At2Br5Cl (Cm)

At2Br5Cl was modelled from AtCl3 (Cmc21; itself a constructed crystal) by replacing 83.3% of the Cl by Br in an ordered pattern.

How was it computed?
Structure relaxed by rVV10 in our DFT code. Relaxed separately: the hybrid HSE06+D3(BJ) (our DFT code).

Computing times, on virtual CPUs of a shared AMD EPYC server
Method | k-points | One run
rVV10 (our DFT code) | 5×5×3 | 76 s on 1 CPU
SCAN+rVV10 (VASP) | 5×5×3 | not given
RS-DDH (VASP) | 3×3×2 | not given
HSE06+D3(BJ) (our DFT code) | 3×3×2 | 74 s on 2 CPUs
One run is the wall time to compute the 8-atom cell from scratch, at fixed geometry with those k-points, plus any analysis of its bands, orbitals and charges, which differs between methods. One run of RS-DDH (VASP) leaves out the run for its permittivity. Semilocal runs correct the energies, forces and stresses of HSE06+D3(BJ) (our DFT code) for a coarse k-mesh, and a single run's time leaves them out.

The formation energy's elemental references include the Br2 molecule. Spin-orbit coupling splits the 6p bands of At by 2 eV or more, so the gaps, masses and densities of states of a method without it are rough. HSE06+D3(BJ) (our DFT code): In tests on layered crystals, this functional made a layer's own lattice about 1% too small, and put the layers about 3% too close. The HSE06+D3(BJ) k-mesh is coarse, which can put its gap about 0.05 eV off. The geometry comes from the rVV10 functional, which tends to make lattice constants too large, by up to about 3%.

Where are the atoms?
The crystal is monoclinic (Cm). Its primitive cell in extended XYZ format, in Å:
8
Lattice="3.4639 -4.7175 -0.0464 3.4639 4.7175 0.0464 0 0.0779 8.4556" pbc="T T T"
Br 3.464 -3.484 7.081
Br 3.464 3.588 2.915
Br 3.464 2.473 5.846
Br 3.464 -0.485 4.995
Br 3.464 0.542 0.874
Cl 3.464 -2.415 1.691
At 3.464 -3.073 4.197
At 3.464 3.107 0.054

What does the calculation predict?
Band gap (eV): rVV10 gives 0.60, HSE06+D3(BJ) gives 2.04
Formation energy (eV/atom): rVV10 gives −0.486, HSE06+D3(BJ) gives −0.448
Volume per atom (Å³): rVV10 gives 34.54, HSE06+D3(BJ) gives 34.28
Bulk modulus (GPa): rVV10 gives 18

In rVV10 the gap is indirect; the valence edge is mainly At p and Br p; the conduction edge is mainly At p and Br p. r2SCAN+D3(BJ) in our DFT code has no result, as it relaxes the crystal to another structure.

What is known of its stability?
At 0 K, rVV10 finds no imaginary vibration at the zone centre, though HSE06+D3(BJ) finds almost no stiffness against one strain.